Relaxed structures from a DFT study of these cases:
- a 2-atom Pt cluster on Ta(110)
- a single Pt adatom on Ta(110)
- a 3-atom Pt cluster on Ta(110)
- a 4-atom Pt cluster on Ta(110)
- a 5-atom Pt cluster on Ta(110)
- a 6-atom Pt cluster on Ta(110)

They can include metastable forms and reference structures, such as a clean host or a free molecule. Learned potentials proposed many of the starting structures, and made any amorphous part.

A slab (PtTa96), relaxed in r2SCAN+rVV10 with the first 48 atoms held:
97
Lattice="11.4114 -8.0691 0 7.6076 10.7588 0 0 0 25.5" pbc="T T F"
Ta 7.608 -5.379 2
Ta 10.46 -5.379 2
Ta 3.804 -2.69 2
Ta 6.657 -2.69 2
Ta 9.51 -2.69 2
Ta 12.362 -2.69 2
Ta 0 0 2
Ta 2.853 0 2
Ta 5.706 0 2
Ta 8.559 0 2
Ta 11.411 0 2
Ta 14.264 0 2
Ta 1.902 2.69 2
Ta 4.755 2.69 2
Ta 7.608 2.69 2
Ta 10.46 2.69 2
Ta 13.313 2.69 2
Ta 16.166 2.69 2
Ta 3.804 5.379 2
Ta 6.657 5.379 2
Ta 9.51 5.379 2
Ta 12.362 5.379 2
Ta 5.706 8.069 2
Ta 8.559 8.069 2
Ta 9.51 -6.724 4.329
Ta 5.706 -4.035 4.329
Ta 8.559 -4.035 4.329
Ta 11.411 -4.035 4.329
Ta 1.902 -1.345 4.329
Ta 4.755 -1.345 4.329
Ta 7.608 -1.345 4.329
Ta 10.46 -1.345 4.329
Ta 13.313 -1.345 4.329
Ta 0.951 1.345 4.329
Ta 3.804 1.345 4.329
Ta 6.657 1.345 4.329
Ta 9.51 1.345 4.329
Ta 12.362 1.345 4.329
Ta 15.215 1.345 4.329
Ta 2.853 4.035 4.329
Ta 5.706 4.035 4.329
Ta 8.559 4.035 4.329
Ta 11.411 4.035 4.329
Ta 14.264 4.035 4.329
Ta 4.755 6.724 4.329
Ta 7.608 6.724 4.329
Ta 10.46 6.724 4.329
Ta 6.657 9.414 4.329
Ta 10.476 -5.357 6.606
Ta 6.654 -2.693 6.65
Ta 9.506 -2.688 6.64
Ta 12.363 -2.69 6.642
Ta 2.85 -0.004 6.65
Ta 5.706 0 6.642
Ta 8.558 0 6.637
Ta 11.408 0.003 6.64
Ta 14.248 -0.022 6.606
Ta 1.905 2.687 6.64
Ta 4.755 2.689 6.637
Ta 7.608 2.69 6.642
Ta 10.463 2.693 6.65
Ta 3.808 5.377 6.64
Ta 6.659 5.384 6.65
Ta 9.512 5.384 6.649
Ta 11.409 8.065 6.649
Ta 17.114 0.006 6.661
Ta 13.319 2.689 6.661
Ta 16.166 2.69 6.65
Ta 19.013 2.69 6.661
Ta 12.368 5.375 6.654
Ta 15.218 5.374 6.661
Ta 8.552 8.074 6.654
Ta 9.567 -6.642 8.884
Ta 8.537 -4.005 8.886
Ta 11.41 -4.037 8.87
Ta 4.759 -1.339 8.869
Ta 7.61 -1.336 8.874
Ta 10.456 -1.342 8.869
Ta 13.315 -1.343 8.87
Ta 0.986 1.334 8.886
Ta 3.812 1.349 8.874
Ta 6.657 1.345 8.879
Ta 9.502 1.34 8.874
Ta 15.157 1.263 8.883
Ta 12.327 1.356 8.886
Ta 2.858 4.031 8.869
Ta 5.704 4.026 8.874
Ta 8.555 4.029 8.869
Ta 11.415 4.049 8.89
Ta 4.776 6.695 8.886
Ta 7.619 6.734 8.89
Ta 10.46 6.724 8.889
Ta 13.301 6.716 8.89
Ta 9.504 9.4 8.89
Ta 18.032 1.37 8.953
Ta 14.299 4.01 8.954
Pt 16.162 2.693 10.713

A slab (PtTa96), relaxed in RPBE with the first 48 atoms held:
97
Lattice="11.5673 -8.1793 0 7.7115 10.9058 0 0 0 25.8483" pbc="T T F"
Ta 7.712 -5.453 2.027
Ta 10.603 -5.452 2.027
Ta 3.856 -2.727 2.027
Ta 6.748 -2.727 2.027
Ta 9.64 -2.727 2.027
Ta 12.531 -2.727 2.027
Ta 0 0 2.027
Ta 2.892 0 2.027
Ta 5.784 0 2.027
Ta 8.676 0 2.027
Ta 11.567 0 2.027
Ta 14.459 0 2.027
Ta 1.928 2.727 2.027
Ta 4.82 2.727 2.027
Ta 7.712 2.727 2.027
Ta 10.603 2.727 2.027
Ta 13.495 2.727 2.027
Ta 16.387 2.727 2.027
Ta 3.856 5.452 2.027
Ta 6.748 5.452 2.027
Ta 9.64 5.452 2.027
Ta 12.531 5.452 2.027
Ta 5.784 8.179 2.027
Ta 8.676 8.179 2.027
Ta 9.64 -6.816 4.388
Ta 5.784 -4.09 4.388
Ta 8.676 -4.09 4.388
Ta 11.567 -4.09 4.388
Ta 1.928 -1.363 4.388
Ta 4.82 -1.363 4.388
Ta 7.712 -1.363 4.388
Ta 10.603 -1.363 4.388
Ta 13.495 -1.363 4.388
Ta 0.964 1.363 4.388
Ta 3.856 1.363 4.388
Ta 6.748 1.363 4.388
Ta 9.64 1.363 4.388
Ta 12.531 1.363 4.388
Ta 15.423 1.363 4.388
Ta 2.892 4.09 4.388
Ta 5.784 4.09 4.388
Ta 8.676 4.09 4.388
Ta 11.567 4.09 4.388
Ta 14.459 4.09 4.388
Ta 4.82 6.816 4.388
Ta 7.712 6.816 4.388
Ta 10.603 6.816 4.388
Ta 6.748 9.542 4.388
Ta 10.619 -5.431 6.697
Ta 6.745 -2.731 6.74
Ta 9.636 -2.724 6.731
Ta 12.531 -2.726 6.733
Ta 2.889 -0.004 6.74
Ta 5.783 -0.001 6.733
Ta 8.675 0.001 6.728
Ta 11.564 0.002 6.731
Ta 14.443 -0.022 6.697
Ta 1.931 2.724 6.731
Ta 4.821 2.726 6.728
Ta 7.712 2.727 6.733
Ta 10.607 2.73 6.74
Ta 16.387 2.726 6.744
Ta 12.538 5.448 6.743
Ta 3.859 5.451 6.731
Ta 6.75 5.457 6.74
Ta 9.642 5.457 6.739
Ta 8.669 8.184 6.743
Ta 11.565 8.176 6.739
Ta 17.347 0.007 6.752
Ta 13.503 2.726 6.752
Ta 19.271 2.727 6.752
Ta 15.427 5.446 6.752
Ta 9.694 -6.739 9.007
Ta 8.656 -4.064 8.994
Ta 11.565 -4.093 8.978
Ta 4.823 -1.359 8.98
Ta 7.712 -1.355 8.984
Ta 10.598 -1.359 8.98
Ta 13.497 -1.36 8.978
Ta 15.369 1.286 9.007
Ta 0.995 1.354 8.994
Ta 3.863 1.366 8.984
Ta 6.748 1.363 8.989
Ta 9.632 1.36 8.985
Ta 12.5 1.373 8.994
Ta 2.897 4.086 8.98
Ta 5.783 4.082 8.984
Ta 8.673 4.086 8.98
Ta 11.577 4.103 8.998
Ta 4.839 6.79 8.994
Ta 7.721 6.83 8.997
Ta 10.604 6.816 8.997
Ta 13.486 6.803 8.998
Ta 9.63 9.529 8.997
Ta 18.278 1.389 9.065
Ta 14.496 4.063 9.065
Pt 16.386 2.728 10.879

A slab (PtTa96), relaxed in PBEsol with the first 48 atoms held:
97
Lattice="11.3674 -8.038 0 7.5783 10.7173 0 0 0 25.4016" pbc="T T F"
Ta 7.579 -5.358 1.992
Ta 10.42 -5.358 1.992
Ta 3.789 -2.68 1.992
Ta 6.631 -2.68 1.992
Ta 9.473 -2.68 1.992
Ta 12.314 -2.68 1.992
Ta 0 0 1.992
Ta 2.842 0 1.992
Ta 5.684 0 1.992
Ta 8.526 0 1.992
Ta 11.367 0 1.992
Ta 14.209 0 1.992
Ta 1.895 2.68 1.992
Ta 4.737 2.68 1.992
Ta 7.579 2.68 1.992
Ta 10.42 2.68 1.992
Ta 13.262 2.68 1.992
Ta 16.104 2.68 1.992
Ta 3.789 5.358 1.992
Ta 6.631 5.358 1.992
Ta 9.473 5.358 1.992
Ta 12.314 5.358 1.992
Ta 5.684 8.038 1.992
Ta 8.526 8.038 1.992
Ta 9.473 -6.698 4.312
Ta 5.684 -4.019 4.312
Ta 8.526 -4.019 4.312
Ta 11.367 -4.019 4.312
Ta 1.895 -1.34 4.312
Ta 4.737 -1.34 4.312
Ta 7.579 -1.34 4.312
Ta 10.42 -1.34 4.312
Ta 13.262 -1.34 4.312
Ta 0.947 1.34 4.312
Ta 3.789 1.34 4.312
Ta 6.631 1.34 4.312
Ta 9.473 1.34 4.312
Ta 12.314 1.34 4.312
Ta 15.156 1.34 4.312
Ta 2.842 4.019 4.312
Ta 5.684 4.019 4.312
Ta 8.526 4.019 4.312
Ta 11.367 4.019 4.312
Ta 14.209 4.019 4.312
Ta 4.737 6.698 4.312
Ta 7.579 6.698 4.312
Ta 10.42 6.698 4.312
Ta 6.631 9.378 4.312
Ta 10.436 -5.336 6.578
Ta 6.628 -2.683 6.622
Ta 9.469 -2.677 6.612
Ta 12.315 -2.679 6.613
Ta 2.839 -0.004 6.622
Ta 5.683 -0.001 6.615
Ta 8.525 0.001 6.609
Ta 11.364 0.003 6.612
Ta 14.194 -0.022 6.578
Ta 17.05 0.007 6.634
Ta 1.898 2.676 6.612
Ta 4.738 2.679 6.609
Ta 7.579 2.68 6.615
Ta 10.423 2.683 6.622
Ta 13.269 2.681 6.634
Ta 16.104 2.679 6.625
Ta 18.939 2.678 6.634
Ta 3.793 5.356 6.612
Ta 6.634 5.363 6.622
Ta 9.475 5.362 6.621
Ta 12.321 5.354 6.627
Ta 15.158 5.352 6.634
Ta 8.519 8.043 6.627
Ta 11.365 8.034 6.621
Ta 9.531 -6.616 8.848
Ta 8.505 -3.992 8.845
Ta 11.367 -4.019 8.829
Ta 4.739 -1.336 8.831
Ta 7.579 -1.332 8.836
Ta 10.415 -1.336 8.83
Ta 13.262 -1.339 8.829
Ta 0.98 1.33 8.845
Ta 3.796 1.342 8.835
Ta 6.631 1.34 8.839
Ta 9.466 1.337 8.836
Ta 15.099 1.258 8.848
Ta 12.282 1.35 8.845
Ta 2.848 4.015 8.83
Ta 5.684 4.011 8.835
Ta 8.523 4.015 8.831
Ta 11.373 4.032 8.85
Ta 4.757 6.671 8.845
Ta 7.588 6.708 8.85
Ta 10.42 6.699 8.849
Ta 13.252 6.689 8.85
Ta 9.467 9.365 8.85
Ta 17.962 1.366 8.921
Ta 14.245 3.994 8.921
Pt 16.101 2.681 10.676

A slab (Pt2Ta96), relaxed in r2SCAN+rVV10 with the first 48 atoms held:
98
Lattice="11.4114 -8.0691 0 7.6076 10.7588 0 0 0 25.5" pbc="T T F"
Ta 7.608 -5.379 2
Ta 10.46 -5.379 2
Ta 3.804 -2.69 2
Ta 6.657 -2.69 2
Ta 9.51 -2.69 2
Ta 12.362 -2.69 2
Ta 0 0 2
Ta 2.853 0 2
Ta 5.706 0 2
Ta 8.559 0 2
Ta 11.411 0 2
Ta 14.264 0 2
Ta 1.902 2.69 2
Ta 4.755 2.69 2
Ta 7.608 2.69 2
Ta 10.46 2.69 2
Ta 13.313 2.69 2
Ta 16.166 2.69 2
Ta 3.804 5.379 2
Ta 6.657 5.379 2
Ta 9.51 5.379 2
Ta 12.362 5.379 2
Ta 5.706 8.069 2
Ta 8.559 8.069 2
Ta 9.51 -6.724 4.329
Ta 5.706 -4.035 4.329
Ta 8.559 -4.035 4.329
Ta 11.411 -4.035 4.329
Ta 1.902 -1.345 4.329
Ta 4.755 -1.345 4.329
Ta 7.608 -1.345 4.329
Ta 10.46 -1.345 4.329
Ta 13.313 -1.345 4.329
Ta 0.951 1.345 4.329
Ta 3.804 1.345 4.329
Ta 6.657 1.345 4.329
Ta 9.51 1.345 4.329
Ta 12.362 1.345 4.329
Ta 15.215 1.345 4.329
Ta 2.853 4.035 4.329
Ta 5.706 4.035 4.329
Ta 8.559 4.035 4.329
Ta 11.411 4.035 4.329
Ta 14.264 4.035 4.329
Ta 4.755 6.724 4.329
Ta 7.608 6.724 4.329
Ta 10.46 6.724 4.329
Ta 6.657 9.414 4.329
Ta 12.354 -2.694 6.643
Ta 15.211 -2.686 6.633
Ta 8.556 -0.005 6.649
Ta 11.41 -0.001 6.635
Ta 14.256 0.004 6.632
Ta 17.095 -0.023 6.599
Ta 1.92 2.706 6.625
Ta 4.777 2.713 6.599
Ta 7.616 2.686 6.632
Ta 10.462 2.691 6.635
Ta 13.316 2.696 6.65
Ta 6.66 5.376 6.633
Ta 9.518 5.384 6.644
Ta 8.541 8.053 6.625
Ta 7.615 -5.379 6.659
Ta 10.467 -5.388 6.662
Ta 3.798 -2.682 6.662
Ta 6.65 -2.69 6.66
Ta 9.503 -2.697 6.655
Ta 0.004 -0.002 6.659
Ta 2.849 0.002 6.659
Ta 5.696 -0.004 6.669
Ta 16.176 2.694 6.669
Ta 12.369 5.386 6.655
Ta 5.718 -4.026 8.903
Ta 8.547 -4.044 8.903
Ta 11.377 -4.03 8.895
Ta 14.25 -4 8.88
Ta 7.607 -1.356 8.888
Ta 10.469 -1.332 8.867
Ta 13.306 -1.339 8.868
Ta 16.156 -1.34 8.864
Ta 6.703 1.335 8.886
Ta 12.358 1.34 8.877
Ta 17.98 1.255 8.887
Ta 1.03 1.404 8.93
Ta 3.892 1.434 8.886
Ta 9.514 1.35 8.877
Ta 15.169 1.355 8.886
Ta 5.716 4.03 8.864
Ta 8.565 4.029 8.868
Ta 11.403 4.021 8.867
Ta 14.266 4.046 8.888
Ta 7.622 6.69 8.88
Ta 10.495 6.72 8.895
Ta 9.431 9.355 8.93
Ta 9.565 -6.74 8.98
Ta 4.701 -1.329 8.981
Pt 2.905 0.031 10.745
Pt 18.971 2.657 10.744

A slab (Pt2Ta96), relaxed in RPBE with the first 48 atoms held:
98
Lattice="11.5673 -8.1793 0 7.7115 10.9058 0 0 0 25.8483" pbc="T T F"
Ta 7.712 -5.453 2.027
Ta 10.603 -5.452 2.027
Ta 3.856 -2.727 2.027
Ta 6.748 -2.727 2.027
Ta 9.64 -2.727 2.027
Ta 12.531 -2.727 2.027
Ta 0 0 2.027
Ta 2.892 0 2.027
Ta 5.784 0 2.027
Ta 8.676 0 2.027
Ta 11.567 0 2.027
Ta 14.459 0 2.027
Ta 1.928 2.727 2.027
Ta 4.82 2.727 2.027
Ta 7.712 2.727 2.027
Ta 10.603 2.727 2.027
Ta 13.495 2.727 2.027
Ta 16.387 2.727 2.027
Ta 3.856 5.452 2.027
Ta 6.748 5.452 2.027
Ta 9.64 5.452 2.027
Ta 12.531 5.452 2.027
Ta 5.784 8.179 2.027
Ta 8.676 8.179 2.027
Ta 9.64 -6.816 4.388
Ta 5.784 -4.09 4.388
Ta 8.676 -4.09 4.388
Ta 11.567 -4.09 4.388
Ta 1.928 -1.363 4.388
Ta 4.82 -1.363 4.388
Ta 7.712 -1.363 4.388
Ta 10.603 -1.363 4.388
Ta 13.495 -1.363 4.388
Ta 0.964 1.363 4.388
Ta 3.856 1.363 4.388
Ta 6.748 1.363 4.388
Ta 9.64 1.363 4.388
Ta 12.531 1.363 4.388
Ta 15.423 1.363 4.388
Ta 2.892 4.09 4.388
Ta 5.784 4.09 4.388
Ta 8.676 4.09 4.388
Ta 11.567 4.09 4.388
Ta 14.459 4.09 4.388
Ta 4.82 6.816 4.388
Ta 7.712 6.816 4.388
Ta 10.603 6.816 4.388
Ta 6.748 9.542 4.388
Ta 7.719 -5.454 6.749
Ta 6.74 -2.726 6.749
Ta 9.634 -2.734 6.746
Ta 12.525 -2.731 6.735
Ta 15.419 -2.723 6.724
Ta 8.672 -0.005 6.74
Ta 11.566 -0.001 6.727
Ta 14.451 0.003 6.724
Ta 17.329 -0.023 6.691
Ta 1.946 2.741 6.717
Ta 4.842 2.749 6.691
Ta 7.72 2.724 6.724
Ta 10.605 2.728 6.727
Ta 13.498 2.731 6.74
Ta 6.752 5.449 6.724
Ta 9.646 5.458 6.735
Ta 12.537 5.46 6.746
Ta 8.657 8.165 6.717
Ta 10.61 -5.463 6.753
Ta 3.85 -2.716 6.752
Ta 0.006 -0.003 6.755
Ta 2.886 0.003 6.755
Ta 5.772 -0.004 6.76
Ta 16.399 2.731 6.76
Ta 5.793 -4.078 9.008
Ta 8.666 -4.102 9.008
Ta 11.539 -4.092 9
Ta 14.447 -4.061 8.986
Ta 7.707 -1.375 8.994
Ta 10.61 -1.352 8.979
Ta 13.487 -1.356 8.98
Ta 16.378 -1.357 8.973
Ta 18.23 1.28 9.008
Ta 3.941 1.447 9.008
Ta 6.792 1.356 8.992
Ta 9.645 1.367 8.987
Ta 12.525 1.36 8.987
Ta 15.379 1.371 8.992
Ta 5.792 4.083 8.973
Ta 8.683 4.083 8.98
Ta 11.56 4.079 8.979
Ta 14.464 4.101 8.994
Ta 7.724 6.788 8.985
Ta 10.632 6.818 9
Ta 9.697 -6.83 9.09
Ta 4.762 -1.35 9.09
Ta 1.046 1.414 9.06
Ta 9.557 9.492 9.06
Pt 2.982 0.009 10.908
Pt 19.192 2.716 10.908

A slab (Pt2Ta96), relaxed in PBEsol with the first 48 atoms held:
98
Lattice="11.3674 -8.038 0 7.5783 10.7173 0 0 0 25.4016" pbc="T T F"
Ta 7.579 -5.358 1.992
Ta 10.42 -5.358 1.992
Ta 3.789 -2.68 1.992
Ta 6.631 -2.68 1.992
Ta 9.473 -2.68 1.992
Ta 12.314 -2.68 1.992
Ta 0 0 1.992
Ta 2.842 0 1.992
Ta 5.684 0 1.992
Ta 8.526 0 1.992
Ta 11.367 0 1.992
Ta 14.209 0 1.992
Ta 1.895 2.68 1.992
Ta 4.737 2.68 1.992
Ta 7.579 2.68 1.992
Ta 10.42 2.68 1.992
Ta 13.262 2.68 1.992
Ta 16.104 2.68 1.992
Ta 3.789 5.358 1.992
Ta 6.631 5.358 1.992
Ta 9.473 5.358 1.992
Ta 12.314 5.358 1.992
Ta 5.684 8.038 1.992
Ta 8.526 8.038 1.992
Ta 9.473 -6.698 4.312
Ta 5.684 -4.019 4.312
Ta 8.526 -4.019 4.312
Ta 11.367 -4.019 4.312
Ta 1.895 -1.34 4.312
Ta 4.737 -1.34 4.312
Ta 7.579 -1.34 4.312
Ta 10.42 -1.34 4.312
Ta 13.262 -1.34 4.312
Ta 0.947 1.34 4.312
Ta 3.789 1.34 4.312
Ta 6.631 1.34 4.312
Ta 9.473 1.34 4.312
Ta 12.314 1.34 4.312
Ta 15.156 1.34 4.312
Ta 2.842 4.019 4.312
Ta 5.684 4.019 4.312
Ta 8.526 4.019 4.312
Ta 11.367 4.019 4.312
Ta 14.209 4.019 4.312
Ta 4.737 6.698 4.312
Ta 7.579 6.698 4.312
Ta 10.42 6.698 4.312
Ta 6.631 9.378 4.312
Ta 7.586 -5.359 6.633
Ta 10.424 -5.368 6.636
Ta 3.786 -2.67 6.636
Ta 6.624 -2.679 6.633
Ta 9.466 -2.687 6.627
Ta 12.306 -2.685 6.615
Ta 15.152 -2.676 6.604
Ta 0.004 -0.001 6.635
Ta 2.838 0.001 6.635
Ta 5.674 -0.006 6.64
Ta 8.523 -0.006 6.622
Ta 11.365 -0.001 6.608
Ta 14.2 0.004 6.604
Ta 17.029 -0.022 6.573
Ta 1.911 2.695 6.597
Ta 4.759 2.702 6.573
Ta 7.587 2.675 6.604
Ta 10.423 2.681 6.608
Ta 13.265 2.685 6.622
Ta 16.114 2.686 6.64
Ta 6.635 5.356 6.604
Ta 9.481 5.364 6.615
Ta 12.322 5.366 6.627
Ta 8.51 8.022 6.597
Ta 14.197 -3.989 8.835
Ta 7.573 -1.351 8.847
Ta 10.424 -1.329 8.829
Ta 13.252 -1.334 8.826
Ta 16.091 -1.336 8.822
Ta 6.674 1.329 8.843
Ta 9.478 1.342 8.837
Ta 12.309 1.337 8.837
Ta 17.908 1.254 8.85
Ta 3.88 1.426 8.85
Ta 15.113 1.35 8.843
Ta 5.697 4.015 8.822
Ta 8.536 4.014 8.826
Ta 11.364 4.008 8.829
Ta 14.215 4.031 8.847
Ta 7.591 6.669 8.836
Ta 9.533 -6.719 8.948
Ta 5.694 -4.008 8.859
Ta 8.516 -4.03 8.859
Ta 11.336 -4.016 8.853
Ta 4.676 -1.319 8.948
Ta 1.03 1.4 8.902
Ta 10.453 6.696 8.853
Ta 9.391 9.317 8.901
Pt 2.87 0.045 10.712
Pt 7.551 10.671 10.712

A slab (Pt3Ta96), relaxed in r2SCAN+rVV10 with the first 48 atoms held:
99
Lattice="11.4114 -8.0691 0 7.6076 10.7588 0 0 0 25.5" pbc="T T F"
Ta 7.608 -5.379 2
Ta 10.46 -5.379 2
Ta 3.804 -2.69 2
Ta 6.657 -2.69 2
Ta 9.51 -2.69 2
Ta 12.362 -2.69 2
Ta 0 0 2
Ta 2.853 0 2
Ta 5.706 0 2
Ta 8.559 0 2
Ta 11.411 0 2
Ta 14.264 0 2
Ta 1.902 2.69 2
Ta 4.755 2.69 2
Ta 7.608 2.69 2
Ta 10.46 2.69 2
Ta 13.313 2.69 2
Ta 16.166 2.69 2
Ta 3.804 5.379 2
Ta 6.657 5.379 2
Ta 9.51 5.379 2
Ta 12.362 5.379 2
Ta 5.706 8.069 2
Ta 8.559 8.069 2
Ta 9.51 -6.724 4.329
Ta 5.706 -4.035 4.329
Ta 8.559 -4.035 4.329
Ta 11.411 -4.035 4.329
Ta 1.902 -1.345 4.329
Ta 4.755 -1.345 4.329
Ta 7.608 -1.345 4.329
Ta 10.46 -1.345 4.329
Ta 13.313 -1.345 4.329
Ta 0.951 1.345 4.329
Ta 3.804 1.345 4.329
Ta 6.657 1.345 4.329
Ta 9.51 1.345 4.329
Ta 12.362 1.345 4.329
Ta 15.215 1.345 4.329
Ta 2.853 4.035 4.329
Ta 5.706 4.035 4.329
Ta 8.559 4.035 4.329
Ta 11.411 4.035 4.329
Ta 14.264 4.035 4.329
Ta 4.755 6.724 4.329
Ta 7.608 6.724 4.329
Ta 10.46 6.724 4.329
Ta 6.657 9.414 4.329
Ta 7.621 -5.373 6.649
Ta 6.636 -2.704 6.626
Ta 15.202 -2.696 6.649
Ta 14.262 -0.004 6.642
Ta 17.109 0.001 6.631
Ta 4.775 2.704 6.627
Ta 7.63 2.71 6.618
Ta 10.484 2.709 6.596
Ta 13.322 2.688 6.631
Ta 16.169 2.694 6.642
Ta 6.65 5.377 6.638
Ta 9.51 5.38 6.629
Ta 12.37 5.382 6.638
Ta 8.535 8.049 6.596
Ta 11.389 8.049 6.618
Ta 10.471 -5.378 6.663
Ta 9.503 -2.686 6.669
Ta 12.352 -2.691 6.662
Ta 0.007 0.007 6.67
Ta 2.858 0.002 6.663
Ta 5.705 0 6.67
Ta 8.554 -0.001 6.663
Ta 11.404 -0.006 6.67
Ta 1.908 2.686 6.669
Ta 9.508 -6.722 8.884
Ta 5.73 -4.043 8.889
Ta 8.592 -4.04 8.907
Ta 11.411 -4.032 8.909
Ta 14.229 -4.027 8.906
Ta 4.654 -1.409 8.933
Ta 7.529 -1.416 8.938
Ta 13.313 -1.346 8.883
Ta 16.167 -1.334 8.862
Ta 12.408 1.34 8.89
Ta 15.215 1.345 8.879
Ta 18.023 1.349 8.89
Ta 3.881 1.415 8.939
Ta 6.757 1.41 8.932
Ta 9.604 1.425 8.889
Ta 5.681 4.044 8.889
Ta 11.417 4.029 8.863
Ta 14.264 4.024 8.862
Ta 8.552 4.062 8.878
Ta 7.603 6.73 8.862
Ta 10.467 6.696 8.878
Ta 9.417 9.334 8.887
Ta 10.411 -1.323 8.979
Ta 0.998 1.326 8.982
Pt 2.833 -0.04 10.747
Pt 8.55 0.055 10.746
Pt 5.691 0.011 10.801

A slab (Pt3Ta96), relaxed in r2SCAN+rVV10 with the first 48 atoms held:
99
Lattice="11.4114 -8.0691 0 7.6076 10.7588 0 0 0 25.5" pbc="T T F"
Ta 7.608 -5.379 2
Ta 10.46 -5.379 2
Ta 3.804 -2.69 2
Ta 6.657 -2.69 2
Ta 9.51 -2.69 2
Ta 12.362 -2.69 2
Ta 0 0 2
Ta 2.853 0 2
Ta 5.706 0 2
Ta 8.559 0 2
Ta 11.411 0 2
Ta 14.264 0 2
Ta 1.902 2.69 2
Ta 4.755 2.69 2
Ta 7.608 2.69 2
Ta 10.46 2.69 2
Ta 13.313 2.69 2
Ta 16.166 2.69 2
Ta 3.804 5.379 2
Ta 6.657 5.379 2
Ta 9.51 5.379 2
Ta 12.362 5.379 2
Ta 5.706 8.069 2
Ta 8.559 8.069 2
Ta 9.51 -6.724 4.329
Ta 5.706 -4.035 4.329
Ta 8.559 -4.035 4.329
Ta 11.411 -4.035 4.329
Ta 1.902 -1.345 4.329
Ta 4.755 -1.345 4.329
Ta 7.608 -1.345 4.329
Ta 10.46 -1.345 4.329
Ta 13.313 -1.345 4.329
Ta 0.951 1.345 4.329
Ta 3.804 1.345 4.329
Ta 6.657 1.345 4.329
Ta 9.51 1.345 4.329
Ta 12.362 1.345 4.329
Ta 15.215 1.345 4.329
Ta 2.853 4.035 4.329
Ta 5.706 4.035 4.329
Ta 8.559 4.035 4.329
Ta 11.411 4.035 4.329
Ta 14.264 4.035 4.329
Ta 4.755 6.724 4.329
Ta 7.608 6.724 4.329
Ta 10.46 6.724 4.329
Ta 6.657 9.414 4.329
Ta 10.445 -5.403 6.617
Ta 3.807 -2.682 6.643
Ta 9.496 -2.713 6.628
Ta 0.012 0.002 6.635
Ta 11.43 0.021 6.629
Ta 14.283 0.024 6.616
Ta 13.328 2.722 6.588
Ta 16.178 2.682 6.625
Ta 9.503 5.374 6.643
Ta 12.346 5.391 6.628
Ta 15.19 5.354 6.588
Ta 5.709 8.058 6.635
Ta 8.559 8.069 6.634
Ta 13.309 -5.363 6.669
Ta 6.663 -2.682 6.664
Ta 12.354 -2.683 6.678
Ta 15.199 -2.69 6.669
Ta 2.86 0.008 6.654
Ta 5.715 0.007 6.666
Ta 8.569 -0.007 6.667
Ta 4.749 2.693 6.662
Ta 7.603 2.677 6.668
Ta 10.454 2.68 6.665
Ta 6.651 5.37 6.654
Ta 8.452 -4.151 8.87
Ta 11.33 -4.129 8.938
Ta 10.486 -1.36 8.904
Ta 4.749 -1.332 8.888
Ta 13.378 -1.233 8.935
Ta 0.987 1.335 8.896
Ta 15.27 1.333 8.877
Ta 3.809 1.355 8.897
Ta 6.638 1.354 8.927
Ta 12.438 1.486 8.872
Ta 5.697 4.026 8.897
Ta 8.542 4.038 8.889
Ta 14.252 4.043 8.857
Ta 17.147 3.987 8.876
Ta 11.371 4.083 8.883
Ta 4.774 6.695 8.895
Ta 7.613 6.736 8.871
Ta 10.456 6.727 8.878
Ta 13.254 6.744 8.883
Ta 6.672 9.404 8.866
Ta 9.502 9.405 8.871
Ta 14.201 -3.989 8.999
Ta 7.639 -1.342 8.983
Ta 9.51 1.318 8.983
Pt 9.346 -2.729 10.747
Pt 11.371 0.184 10.748
Pt 12.326 -2.656 10.77
